Relaxed structures: Immm CsS(011) on P-4m2 AlGaAs2(100) [zincblende (110)]

3 cells of CsS(011) on 4 of AlGaAs2(100), with [3-11] along [021]; the film is strained by +3.8% and −1.5% in the plane and −0.6% along its normal. The learned potential PET-MAD placed the film on the substrate, for up to three pairs of terminations. DFT then relaxed up to 6 Å on each side of the interface, with the rest of the substrate held and the rest of the film rigid, and the same atoms of each slab alone.

The interface (24 Al, 48 As, 24 Cs, 24 Ga and 24 S atoms), relaxed in r2SCAN+rVV10:
144
Lattice="7.9918 5.6719 0 -7.9918 5.6719 0 0 0 57.6" pbc="T T F"
As -2.001 4.082 6.866
As 1.995 4.082 6.866
As -2.001 9.754 6.866
As 1.995 9.754 6.866
Ga -3.999 5.254 7.558
Ga -0.003 5.254 7.558
Ga 3.993 5.254 7.558
Ga -0.003 10.925 7.558
Al -1.998 2.846 8.998
Al 1.998 2.846 8.998
Al -1.998 8.518 8.998
Al 1.998 8.518 8.998
As -0.002 1.431 9.115
As -3.998 7.103 9.115
As -0.002 7.103 9.115
As 3.994 7.103 9.115
As -1.995 4.216 11.07
As 2.001 4.216 11.07
Ga -3.992 5.653 11.113
Ga 0.004 5.654 11.113
Ga 3.999 5.654 11.113
As -1.995 9.888 11.07
As 2.001 9.888 11.07
Ga 0.004 11.325 11.113
As 0 1.421 13.092
Al -1.998 2.836 13.092
Al 1.998 2.836 13.092
As -3.996 7.093 13.092
As 0 7.093 13.092
As 3.996 7.093 13.092
Al -1.998 8.508 13.092
Al 1.998 8.508 13.092
Ga 0 0 15.09
As -1.998 4.251 15.09
As 1.998 4.251 15.09
Ga -3.996 5.672 15.09
Ga 0 5.672 15.09
Ga 3.996 5.672 15.09
As -1.998 9.923 15.09
As 1.998 9.923 15.09
As 0 1.421 17.088
Al -1.998 2.836 17.088
Al 1.998 2.836 17.088
As -3.996 7.093 17.088
As 0 7.093 17.088
As 3.996 7.093 17.088
Al -1.998 8.508 17.088
Al 1.998 8.508 17.088
Ga 0 0 19.086
As -1.998 4.251 19.086
As 1.998 4.251 19.086
Ga -3.996 5.672 19.086
Ga 0 5.672 19.086
Ga 3.996 5.672 19.086
As -1.998 9.923 19.086
As 1.998 9.923 19.086
As 0 1.421 21.084
Al -1.998 2.836 21.084
Al 1.998 2.836 21.084
As -3.996 7.093 21.084
As 0 7.093 21.084
As 3.996 7.093 21.084
Al -1.998 8.508 21.084
Al 1.998 8.508 21.084
Ga 0 0 23.082
As -1.998 4.251 23.082
As 1.998 4.251 23.082
Ga -3.996 5.672 23.082
Ga 0 5.672 23.082
Ga 3.996 5.672 23.082
As -1.998 9.923 23.082
As 1.998 9.923 23.082
As -0.002 1.366 25.091
Al -1.973 2.838 25.056
Al 1.971 2.838 25.056
As -4.02 7.096 25.068
As 0.001 7.104 25.081
As 4.019 7.095 25.069
Al -2.005 8.506 25.112
Al 2.005 8.507 25.112
As -1.999 4.38 27.004
As 1.996 4.38 27.004
Ga -4.074 5.677 27.068
Ga 4.071 5.678 27.07
Ga -0.001 11.245 27.093
Ga -0.001 5.831 27.184
As -2.007 9.825 27.2
As 2.005 9.825 27.201
Al -2.016 2.468 28.413
Al 2.01 2.467 28.413
As -0.003 1.409 29.01
As -4.139 6.878 29.193
As 4.134 6.879 29.195
Al -2.108 8.256 29.164
Al 2.101 8.255 29.165
As -0.003 6.974 29.349
Cs -2.414 4.806 31.348
Cs 2.406 4.809 31.351
Cs -0.004 10.473 31.38
S -2.878 8.436 31.502
S 2.869 8.436 31.505
S -0.003 2.58 31.966
S -5.402 3.963 33.241
S 5.394 3.963 33.24
S -0.006 3.901 33.617
Cs -0.005 7.356 33.693
Cs -5.293 7.384 33.837
Cs 5.285 7.384 33.838
Cs -0.003 3.694 36.837
Cs -2.667 9.366 36.837
Cs 2.661 9.366 36.837
S -5.329 7.101 37.414
S -0.001 7.101 37.414
S 5.326 7.101 37.414
S -2.664 2.914 38.918
S 2.663 2.914 38.918
S 0 8.586 38.918
Cs 0 0.646 39.495
Cs -2.664 6.318 39.495
Cs 2.664 6.318 39.495
Cs -2.667 2.617 42.46
Cs 2.661 2.617 42.46
Cs -0.003 8.289 42.46
S -0.001 0.351 43.038
S -2.665 6.023 43.038
S 2.662 6.023 43.038
S 0 1.836 44.541
S -2.664 7.508 44.541
S 2.663 7.508 44.541
Cs -5.328 5.24 45.118
Cs 0 5.24 45.118
Cs 5.328 5.24 45.118
Cs -0.012 1.539 48.097
Cs -2.676 7.211 48.097
Cs 2.652 7.211 48.097
S -5.344 4.984 48.601
S -0.016 4.984 48.601
S 5.311 4.984 48.601
S -5.341 6.341 50.227
S -0.013 6.341 50.227
S 5.315 6.341 50.227
Cs -2.673 4.165 50.722
Cs 2.655 4.165 50.722
Cs -0.009 9.837 50.722

The strained slab of Immm CsS(011) alone (24 Cs and 24 S atoms), relaxed in r2SCAN+rVV10:
48
Lattice="7.9918 5.6719 0 -7.9918 5.6719 0 0 0 33.6" pbc="T T F"
Cs -2.631 4.787 7.078
Cs 2.696 4.788 7.078
Cs 0.033 10.46 7.08
S 0.033 2.596 7.536
S -2.632 8.268 7.537
S 2.697 8.269 7.535
S -5.295 3.955 9.157
S 0.033 3.956 9.156
S 5.36 3.955 9.157
Cs -5.296 7.403 9.68
Cs 0.034 7.402 9.677
Cs 5.361 7.404 9.678
Cs -0.002 3.686 12.649
Cs -2.666 9.358 12.649
Cs 2.662 9.358 12.649
S -5.329 7.093 13.227
S -0.001 7.093 13.227
S 5.327 7.093 13.227
S -2.664 2.906 14.73
S 2.664 2.906 14.73
S 0 8.578 14.73
Cs 0.001 0.638 15.307
Cs -2.663 6.31 15.307
Cs 2.664 6.31 15.307
Cs -2.666 2.609 18.272
Cs 2.662 2.609 18.272
Cs -0.002 8.281 18.272
S -0.001 0.343 18.85
S -2.665 6.015 18.85
S 2.663 6.015 18.85
S 0 1.828 20.354
S -2.664 7.5 20.354
S 2.664 7.5 20.354
Cs -5.327 5.232 20.931
Cs 0.001 5.232 20.931
Cs 5.328 5.232 20.931
Cs -0.012 1.531 23.909
Cs -2.675 7.203 23.909
Cs 2.652 7.203 23.909
S -5.344 4.976 24.414
S -0.016 4.976 24.414
S 5.312 4.976 24.414
S -5.341 6.333 26.039
S -0.013 6.333 26.039
S 5.315 6.333 26.039
Cs -2.673 4.157 26.534
Cs 2.655 4.157 26.534
Cs -0.009 9.829 26.534

The interface (24 Al, 48 As, 24 Cs, 24 Ga and 24 S atoms), relaxed in r2SCAN+rVV10:
144
Lattice="7.9918 5.6719 0 -7.9918 5.6719 0 0 0 57.6" pbc="T T F"
As -0.009 1.241 6.807
As -4.005 6.913 6.807
As -0.009 6.913 6.807
As 3.987 6.913 6.807
Al -2.006 2.427 7.464
Al 1.989 2.427 7.464
Al -2.006 8.099 7.464
Al 1.989 8.099 7.464
Ga 0 0.022 8.955
As -5.995 4.26 9.046
As -1.999 4.26 9.046
As 1.997 4.26 9.046
As 5.993 4.26 9.046
Ga -3.996 5.694 8.955
Ga 0 5.694 8.955
Ga 3.996 5.694 8.955
As -0.003 1.405 11.021
Al -2 2.828 11.047
Al 1.996 2.828 11.047
As -3.999 7.076 11.021
As -0.003 7.076 11.021
As 3.993 7.076 11.021
Al -2 8.499 11.047
Al 1.996 8.499 11.047
Ga 0 0 13.032
As -1.998 4.251 13.032
As 1.998 4.251 13.032
Ga -3.996 5.672 13.032
Ga 0 5.672 13.032
Ga 3.996 5.672 13.032
As -1.998 9.923 13.032
As 1.998 9.923 13.032
As 0 1.421 15.03
Al -1.998 2.836 15.03
Al 1.998 2.836 15.03
As -3.996 7.093 15.03
As 0 7.093 15.03
As 3.996 7.093 15.03
Al -1.998 8.508 15.03
Al 1.998 8.508 15.03
Ga 0 0 17.028
As -1.998 4.251 17.028
As 1.998 4.251 17.028
Ga -3.996 5.672 17.028
Ga 0 5.672 17.028
Ga 3.996 5.672 17.028
As -1.998 9.923 17.028
As 1.998 9.923 17.028
As 0 1.421 19.026
Al -1.998 2.836 19.026
Al 1.998 2.836 19.026
As -3.996 7.093 19.026
As 0 7.093 19.026
As 3.996 7.093 19.026
Al -1.998 8.508 19.026
Al 1.998 8.508 19.026
Ga 0 0 21.024
As -1.998 4.251 21.024
As 1.998 4.251 21.024
Ga -3.996 5.672 21.024
Ga 0 5.672 21.024
Ga 3.996 5.672 21.024
As -1.998 9.923 21.024
As 1.998 9.923 21.024
As 0 1.421 23.022
Al -1.998 2.836 23.022
Al 1.998 2.836 23.022
As -3.996 7.093 23.022
As 0 7.093 23.022
As 3.996 7.093 23.022
Al -1.998 8.508 23.022
Al 1.998 8.508 23.022
As -1.981 4.246 25.021
As 1.998 4.209 25.03
As 5.978 4.247 25.02
Ga 0.015 5.662 24.987
Ga 3.981 5.663 24.988
As 1.998 9.922 25.034
Ga -3.994 5.668 25.05
Ga -0.002 11.341 25.051
As -0.003 7.207 26.936
As 3.997 7.206 26.939
Al -1.93 2.846 27.042
Al 1.996 2.761 27.042
Al -2.068 8.519 27.041
As -0.004 1.338 27.123
As -3.994 7.011 27.121
Al 1.997 8.634 27.133
Ga -0.001 5.318 28.375
Ga 3.993 5.317 28.379
As 1.995 4.221 28.993
Ga -3.909 5.378 29.034
Ga -0.09 11.051 29.039
As -1.848 4.054 29.16
As -2.151 9.723 29.16
As 1.997 9.758 29.31
Cs 2.001 1.901 31.385
Cs -0.454 7.589 31.354
Cs 4.451 7.598 31.363
S -3.171 5.558 31.564
S 7.163 5.559 31.558
S 2.001 5.399 31.965
S -0.608 1.089 33.285
S -3.383 6.763 33.289
S 1.998 6.714 33.62
Cs -5.992 4.495 33.744
Cs -0.692 4.519 33.874
Cs 4.69 4.52 33.876
Cs -0.688 0.825 36.865
Cs -3.352 6.497 36.865
Cs 1.976 6.497 36.865
S -0.687 4.232 37.443
S 4.641 4.232 37.443
S 1.977 9.903 37.443
S -6.014 5.716 38.947
S -0.686 5.716 38.947
S 4.642 5.716 38.947
Cs -3.349 3.448 39.524
Cs 1.978 3.448 39.524
Cs -0.685 9.12 39.524
Cs -6.016 5.42 42.489
Cs -0.688 5.42 42.489
Cs 4.64 5.42 42.489
S -3.351 3.154 43.067
S 1.977 3.154 43.067
S -0.687 8.826 43.067
S -3.35 4.639 44.57
S 1.978 4.639 44.57
S -0.686 10.311 44.57
Cs -0.686 2.371 45.147
Cs -3.349 8.043 45.147
Cs 1.978 8.043 45.147
Cs -3.361 4.342 48.126
Cs 1.966 4.342 48.126
Cs -0.698 10.014 48.126
S -0.702 2.115 48.63
S -3.366 7.787 48.63
S 1.962 7.787 48.63
S -0.699 3.472 50.256
S 4.629 3.472 50.256
S 1.965 9.144 50.256
Cs -6.023 6.968 50.751
Cs -0.695 6.968 50.751
Cs 4.633 6.968 50.751
